Relaxed structures: F-43m GaAs(110) on R-3m NaInSe2(10-14)

3 cells of GaAs(110) on 2 of NaInSe2(10-14), with [1-10] along [1-210]; the film is strained by −0.4% and −2.2% in the plane and +1.0% along its normal. The learned potential PET-MAD placed the film on the substrate, for up to three pairs of terminations. DFT then relaxed up to 6 Å on each side of the interface, with the rest of the substrate held and the rest of the film rigid, and the same atoms of each slab alone.

The interface (36 As, 36 Ga, 16 In, 16 Na and 32 Se atoms), relaxed in r2SCAN+rVV10:
136
Lattice="3.9795 0 0 0 16.5758 0 0 0 60.48" pbc="T T F"
Se 0.006 5.413 7.508
Se 0.006 13.701 7.508
Na 1.995 3.137 7.721
Na 1.995 11.425 7.721
Se 3.978 0.827 7.836
Se 3.978 9.115 7.836
In 1.994 7.156 8.005
In 1.994 15.444 8.005
Na 0 5.081 10.54
Na 0 13.369 10.54
In 0.001 0.967 10.599
In 0.001 9.255 10.599
Se 1.99 2.865 10.705
Se 1.989 7.309 10.655
Se 1.99 11.153 10.705
Se 1.989 15.597 10.655
Se 0 0.954 13.387
Se 0 9.242 13.387
In 1.99 2.878 13.486
Na 1.99 7.022 13.486
In 1.99 11.166 13.486
Na 1.99 15.31 13.486
Se 0 4.801 13.585
Se 0 13.089 13.585
Se 1.99 2.865 16.255
Se 1.99 11.153 16.255
Na 0 0.645 16.354
In 0 4.789 16.354
Na 0 8.933 16.354
In 0 13.077 16.354
Se 1.99 6.712 16.453
Se 1.99 15 16.453
Se 0 4.776 19.123
Se 0 13.064 19.123
Na 1.99 2.556 19.222
In 1.99 6.699 19.222
Na 1.99 10.844 19.222
In 1.99 14.987 19.222
Se 0 0.335 19.321
Se 0 8.623 19.321
Se 1.99 6.687 21.991
Se 1.99 14.975 21.991
In 0 0.322 22.09
Na 0 4.466 22.09
In 0 8.61 22.09
Na 0 12.754 22.09
Se 1.99 2.246 22.189
Se 1.99 10.534 22.189
Se 0.001 0.283 24.759
In 1.991 2.221 24.871
Se 0.002 4.221 25.019
Na 1.991 6.308 24.998
Se 0 8.649 24.967
In 1.99 10.582 24.963
Na 1.99 14.732 24.981
Se 0 12.4 25.284
Se 1.992 2.066 27.475
Na 0.002 0.105 27.809
In 0.002 3.91 27.755
Na 0.01 7.967 27.798
Se 1.991 14.667 27.898
In 0.001 12.643 28.2
Se 1.99 10.765 28.26
Se 1.993 5.715 28.405
As 0.002 3.138 30.456
As 0 8.393 30.508
Ga 1.991 14.988 30.529
Ga 1.991 4.502 30.717
Ga 1.99 9.735 30.665
As 0.001 13.664 30.683
As 1.991 0.175 32.321
Ga 0.001 1.617 32.38
Ga 0.001 7.228 32.602
As 1.991 11.191 32.635
As 1.991 5.862 32.679
Ga 0.001 12.529 32.784
As 0.001 2.909 34.512
Ga 1.991 15.478 34.496
Ga 1.991 4.334 34.574
As 0.001 8.51 34.646
Ga 1.991 9.851 34.635
As 0.001 14.08 34.62
As 1.991 0.206 36.597
Ga 0.001 1.598 36.597
As 1.991 5.731 36.597
Ga 0.001 7.123 36.597
As 1.991 11.256 36.597
Ga 0.001 12.648 36.597
As 0.001 2.968 38.616
Ga 1.99 4.36 38.616
As 0.001 8.493 38.616
Ga 1.99 9.886 38.616
As 0.001 14.019 38.616
Ga 1.99 15.411 38.616
As 1.991 0.206 40.634
Ga 0.001 1.598 40.634
As 1.991 5.731 40.634
Ga 0.001 7.123 40.634
As 1.991 11.256 40.634
Ga 0.001 12.648 40.634
As 0.001 2.968 42.652
Ga 1.99 4.36 42.652
As 0.001 8.493 42.652
Ga 1.99 9.886 42.652
As 0.001 14.019 42.652
Ga 1.99 15.411 42.652
As 1.991 0.206 44.67
Ga 0.001 1.598 44.67
As 1.991 5.731 44.67
Ga 0.001 7.123 44.67
As 1.991 11.256 44.67
Ga 0.001 12.648 44.67
As 0.001 2.968 46.688
Ga 1.99 4.36 46.688
As 0.001 8.493 46.688
Ga 1.99 9.886 46.688
As 0.001 14.019 46.688
Ga 1.99 15.411 46.688
As 1.992 0.179 48.723
Ga 0.003 1.58 48.684
As 1.992 5.704 48.723
Ga 0.003 7.106 48.684
As 1.992 11.23 48.723
Ga 0.003 12.631 48.684
As 0.005 2.972 50.697
As 0.005 8.497 50.697
As 0.005 14.023 50.697
Ga 1.995 4.374 50.812
Ga 1.995 9.899 50.812
Ga 1.995 15.424 50.812
Ga 3.975 1.188 52.319
Ga 3.975 6.713 52.319
Ga 3.975 12.239 52.319
As 1.987 0.005 52.996
As 1.987 5.53 52.996
As 1.987 11.055 52.996

The strained slab of F-43m GaAs(110) alone (36 As and 36 Ga atoms), relaxed in r2SCAN+rVV10:
72
Lattice="3.9795 0 0 0 16.5758 0 0 0 35.84" pbc="T T F"
As 0.003 2.777 6.561
As 0.004 8.303 6.56
As 0.004 13.828 6.56
Ga 1.993 3.958 7.245
Ga 1.993 9.484 7.245
Ga 1.994 15.009 7.245
Ga 0.005 1.626 8.746
Ga 0.005 7.151 8.745
Ga 0.005 12.676 8.745
As 1.994 0.218 8.861
As 1.995 5.744 8.861
As 1.995 11.269 8.861
As 0.005 2.952 10.831
As 0.005 8.477 10.831
As 0.005 14.002 10.831
Ga 1.995 4.353 10.878
Ga 1.995 9.878 10.878
Ga 1.995 15.403 10.878
As 1.996 0.212 12.873
Ga 0.006 1.604 12.873
As 1.996 5.737 12.873
Ga 0.006 7.129 12.873
As 1.996 11.262 12.873
Ga 0.006 12.655 12.873
As 0.006 2.975 14.891
Ga 1.996 4.367 14.891
As 0.006 8.5 14.891
Ga 1.996 9.892 14.891
As 0.006 14.025 14.891
Ga 1.996 15.417 14.891
As 1.996 0.212 16.909
Ga 0.006 1.604 16.909
As 1.996 5.737 16.909
Ga 0.006 7.129 16.909
As 1.996 11.262 16.909
Ga 0.006 12.655 16.909
As 0.006 2.975 18.927
Ga 1.996 4.367 18.927
As 0.006 8.5 18.927
Ga 1.996 9.892 18.927
As 0.006 14.025 18.927
Ga 1.996 15.417 18.927
As 1.996 0.212 20.945
Ga 0.006 1.604 20.945
As 1.996 5.737 20.945
Ga 0.006 7.129 20.945
As 1.996 11.262 20.945
Ga 0.006 12.655 20.945
As 0.006 2.975 22.963
Ga 1.996 4.367 22.963
As 0.006 8.5 22.963
Ga 1.996 9.892 22.963
As 0.006 14.025 22.963
Ga 1.996 15.417 22.963
As 1.997 0.186 24.999
Ga 0.008 1.587 24.96
As 1.997 5.711 24.999
Ga 0.008 7.112 24.96
As 1.997 11.236 24.999
Ga 0.008 12.637 24.96
As 0.01 2.978 26.973
As 0.01 8.504 26.973
As 0.01 14.029 26.973
Ga 2 4.38 27.087
Ga 2 9.905 27.087
Ga 2 15.431 27.087
Ga 0.001 1.194 28.594
Ga 0.001 6.72 28.594
Ga 0.001 12.245 28.594
As 1.992 0.011 29.271
As 1.992 5.536 29.271
As 1.992 11.062 29.271
